Relaxed structures from a DFT study of these cases:
- Ir (Fm-3m)
- pseudomorphic Ir on Re(0001)

They can include metastable forms and reference structures, such as a clean host or a free molecule. Learned potentials proposed many of the starting structures, and made any amorphous part.

Whole layers (IrRe8), relaxed in r2SCAN+rVV10 with the first 2 atoms held:
9
Lattice="2.7515 0 0 1.3758 2.3829 0 0 0 37.6" pbc="T T F"
Re 0 0 2
Re 2.752 1.589 4.226
Re 0 0 6.481
Re 2.751 1.589 8.685
Re 0 0 10.93
Re 2.751 1.589 13.15
Re 2.751 0 15.38
Re 2.751 1.589 17.588
Ir 2.751 0 19.678

Whole layers (IrRe8), relaxed in r2SCAN+rVV10 with the first 2 atoms held:
9
Lattice="2.7515 0 0 1.3758 2.3829 0 0 0 37.6" pbc="T T F"
Re 0 0 2
Re 2.752 1.589 4.226
Re 2.752 0.002 6.476
Re 2.752 1.592 8.691
Re 2.752 0.006 10.918
Re 2.752 1.596 13.167
Re 2.752 0.009 15.356
Re 2.752 1.599 17.639
Ir 1.376 0.806 19.749

Whole layers (IrRe8), relaxed in PBEsol with the first 2 atoms held:
9
Lattice="2.7509 0 0 1.3755 2.3824 0 0 0 37.5917" pbc="T T F"
Re 0 0 2
Re 2.751 1.588 4.225
Re 0 0 6.47
Re 2.751 1.588 8.673
Re 0 0 10.91
Re 2.751 1.588 13.127
Re 0 0 15.349
Re 2.751 1.588 17.559
Ir 0 0 19.645

Whole layers (IrRe8), relaxed in rev-vdW-DF2 with the first 2 atoms held:
9
Lattice="2.7676 0 0 1.3838 2.3968 0 0 0 37.82" pbc="T T F"
Re 0 0 2.012
Re 2.768 1.598 4.251
Re 0 0 6.51
Re 2.768 1.598 8.721
Re 0 0 10.973
Re 2.768 1.598 13.2
Re 0 0 15.436
Re 2.768 1.598 17.654
Ir 0 0 19.755

Whole layers (IrRe8), relaxed in RPBE with the first 2 atoms held:
9
Lattice="2.7849 0 0 1.3924 2.4118 0 0 0 38.0565" pbc="T T F"
Re 0 0 2.024
Re 2.785 1.608 4.278
Re 0 0 6.553
Re 2.785 1.608 8.783
Re 0 0 11.051
Re 2.785 1.608 13.296
Re 1.393 2.411 15.548
Re 2.786 1.607 17.783
Ir 1.393 2.411 19.897

Whole layers (Ir2Re8), relaxed in r2SCAN+rVV10 with the first 2 atoms held:
10
Lattice="2.7515 0 0 1.3758 2.3829 0 0 0 37.6" pbc="T T F"
Re 0 0 2
Re 2.752 1.589 4.226
Re 2.751 0 6.48
Re 2.751 1.589 8.686
Re 2.751 0 10.93
Re 2.75 1.589 13.151
Re 2.75 0 15.381
Re 2.75 1.589 17.588
Ir 2.749 0 19.742
Ir 1.374 0.795 21.962

Whole layers (Ir2Re8, net moment 0.4 μB), relaxed in r2SCAN+rVV10 with the first 2 atoms held:
10
Lattice="2.7515 0 0 1.3758 2.3829 0 0 0 37.6" pbc="T T F"
Re 0 0 2
Re 2.752 1.589 4.226
Re 1.376 2.382 6.479
Re 2.752 1.587 8.689
Re 1.376 2.381 10.928
Re 2.752 1.586 13.163
Re 1.376 2.38 15.378
Re 2.752 1.585 17.606
Ir 1.376 2.38 19.737
Ir 2.752 1.586 21.942

Whole layers (Ir2Re8), relaxed in PBEsol with the first 2 atoms held:
10
Lattice="2.7509 0 0 1.3755 2.3824 0 0 0 37.5917" pbc="T T F"
Re 0 0 2
Re 2.751 1.588 4.225
Re 2.751 0.004 6.469
Re 2.75 1.595 8.674
Re 2.75 0.01 10.907
Re 2.75 1.601 13.134
Re 2.75 0.015 15.347
Re 2.75 1.604 17.569
Ir 2.749 0.017 19.702
Ir 2.749 1.606 21.895

Whole layers (Ir2Re8), relaxed in rev-vdW-DF2 with the first 2 atoms held:
10
Lattice="2.7676 0 0 1.3838 2.3968 0 0 0 37.82" pbc="T T F"
Re 0 0 2.012
Re 2.768 1.598 4.251
Re 2.768 0.001 6.508
Re 2.768 1.599 8.722
Re 2.768 0.002 10.969
Re 2.768 1.6 13.205
Re 2.768 0.003 15.433
Re 2.768 1.601 17.663
Ir 2.768 0.004 19.809
Ir 2.768 1.602 22.027

Whole layers (Ir2Re8), relaxed in RPBE with the first 2 atoms held:
10
Lattice="2.7849 0 0 1.3924 2.4118 0 0 0 38.0565" pbc="T T F"
Re 0 0 2.024
Re 2.785 1.608 4.278
Re 1.393 2.41 6.55
Re 2.785 1.604 8.784
Re 1.393 2.406 11.046
Re 2.785 1.601 13.303
Re 1.393 2.403 15.544
Re 2.785 1.598 17.794
Ir 1.393 2.402 19.952
Ir 2.785 1.597 22.189

Whole layers (Ir3Re8), relaxed in r2SCAN+rVV10 with the first 2 atoms held:
11
Lattice="2.7515 0 0 1.3758 2.3829 0 0 0 37.6" pbc="T T F"
Re 0 0 2
Re 2.752 1.589 4.226
Re 0 0 6.476
Re 2.752 1.589 8.688
Re 0 0 10.924
Re 2.752 1.589 13.158
Re 0 0 15.37
Re 2.752 1.589 17.592
Ir 0 0 19.725
Ir 2.751 1.589 21.963
Ir 0 0 24.108

Whole layers (Ir3Re8), relaxed in r2SCAN+rVV10 with the first 2 atoms held:
11
Lattice="2.7515 0 0 1.3758 2.3829 0 0 0 37.6" pbc="T T F"
Re 0 0 2
Re 2.752 1.589 4.226
Re 1.376 2.382 6.479
Re 2.751 1.586 8.685
Re 1.375 2.379 10.929
Re 2.751 1.584 13.153
Re 1.375 2.377 15.379
Re 2.75 1.582 17.587
Ir 1.375 2.376 19.731
Ir 2.75 1.581 21.961
Ir 1.374 0.787 24.099

Whole layers (Ir3Re8), relaxed in PBEsol with the first 2 atoms held:
11
Lattice="2.7509 0 0 1.3755 2.3824 0 0 0 37.5917" pbc="T T F"
Re 0 0 2
Re 2.751 1.588 4.225
Re 1.375 2.382 6.471
Re 2.751 1.588 8.674
Re 1.375 2.382 10.912
Re 2.751 1.587 13.131
Re 1.375 2.381 15.352
Re 2.751 1.587 17.56
Ir 1.375 2.381 19.701
Ir 2.751 1.587 21.926
Ir 1.375 0.793 24.06

Whole layers (Ir3Re8), relaxed in rev-vdW-DF2 with the first 2 atoms held:
11
Lattice="2.7676 0 0 1.3838 2.3968 0 0 0 37.82" pbc="T T F"
Re 0 0 2.012
Re 2.768 1.598 4.251
Re 0 0 6.511
Re 2.768 1.598 8.723
Re 0 0 10.976
Re 2.768 1.598 13.205
Re 0 0 15.441
Re 2.768 1.598 17.657
Ir 1.384 2.397 19.813
Ir 2.767 1.597 22.059
Ir 1.384 0.798 24.213

Whole layers (Ir3Re8), relaxed in RPBE with the first 2 atoms held:
11
Lattice="2.7849 0 0 1.3924 2.4118 0 0 0 38.0565" pbc="T T F"
Re 0 0 2.024
Re 2.785 1.608 4.278
Re 0 0 6.552
Re 2.785 1.608 8.782
Re 0 0 11.049
Re 2.785 1.608 13.297
Re 1.392 2.411 15.546
Re 2.785 1.607 17.78
Ir 1.392 2.411 19.948
Ir 2.785 1.606 22.212
Ir 1.392 0.802 24.38

Whole layers (IrRe8), relaxed in r2SCAN+rVV10 with the first 2 atoms held:
9
Lattice="2.7515 0 0 1.3758 2.3829 0 0 0 37.6" pbc="T T F"
Re 0 0 2
Re 2.752 1.589 4.226
Re 2.751 0 6.484
Re 2.75 1.589 8.685
Re 2.75 0.001 10.932
Re 2.75 1.59 13.159
Re 2.749 0.001 15.359
Ir 2.749 1.59 17.566
Re 2.749 0.002 19.691

Whole layers (IrRe8), relaxed in r2SCAN+rVV10 with the first 2 atoms held:
9
Lattice="2.7515 0 0 1.3758 2.3829 0 0 0 37.6" pbc="T T F"
Re 0 0 2
Re 2.752 1.589 4.226
Re 1.376 2.382 6.472
Re 2.751 1.587 8.697
Re 1.376 2.381 10.911
Re 2.752 1.586 13.182
Re 1.376 2.379 15.331
Ir 2.752 1.583 17.591
Re 1.376 0.788 19.742

Whole layers (IrRe8), relaxed in PBEsol with the first 2 atoms held:
9
Lattice="2.7509 0 0 1.3755 2.3824 0 0 0 37.5917" pbc="T T F"
Re 0 0 2
Re 2.751 1.588 4.225
Re 1.377 2.381 6.476
Re 2.753 1.587 8.674
Re 1.379 2.381 10.917
Re 2.755 1.586 13.138
Re 1.379 2.38 15.337
Ir 2.755 1.586 17.538
Re 1.379 2.38 19.661

Whole layers (IrRe8), relaxed in rev-vdW-DF2 with the first 2 atoms held:
9
Lattice="2.7676 0 0 1.3838 2.3968 0 0 0 37.82" pbc="T T F"
Re 0 0 2.012
Re 2.768 1.598 4.251
Re 2.766 0.001 6.514
Re 2.765 1.599 8.723
Re 2.764 0.002 10.977
Re 2.764 1.6 13.21
Re 2.763 0.003 15.419
Ir 2.762 1.601 17.636
Re 2.762 0.003 19.772

Whole layers (IrRe8), relaxed in RPBE with the first 2 atoms held:
9
Lattice="2.7849 0 0 1.3924 2.4118 0 0 0 38.0565" pbc="T T F"
Re 0 0 2.024
Re 2.785 1.608 4.278
Re 2.784 0 6.556
Re 2.784 1.608 8.783
Re 2.784 0.001 11.053
Re 2.783 1.609 13.305
Re 2.783 0.001 15.527
Ir 2.783 1.609 17.762
Re 2.783 0.001 19.911
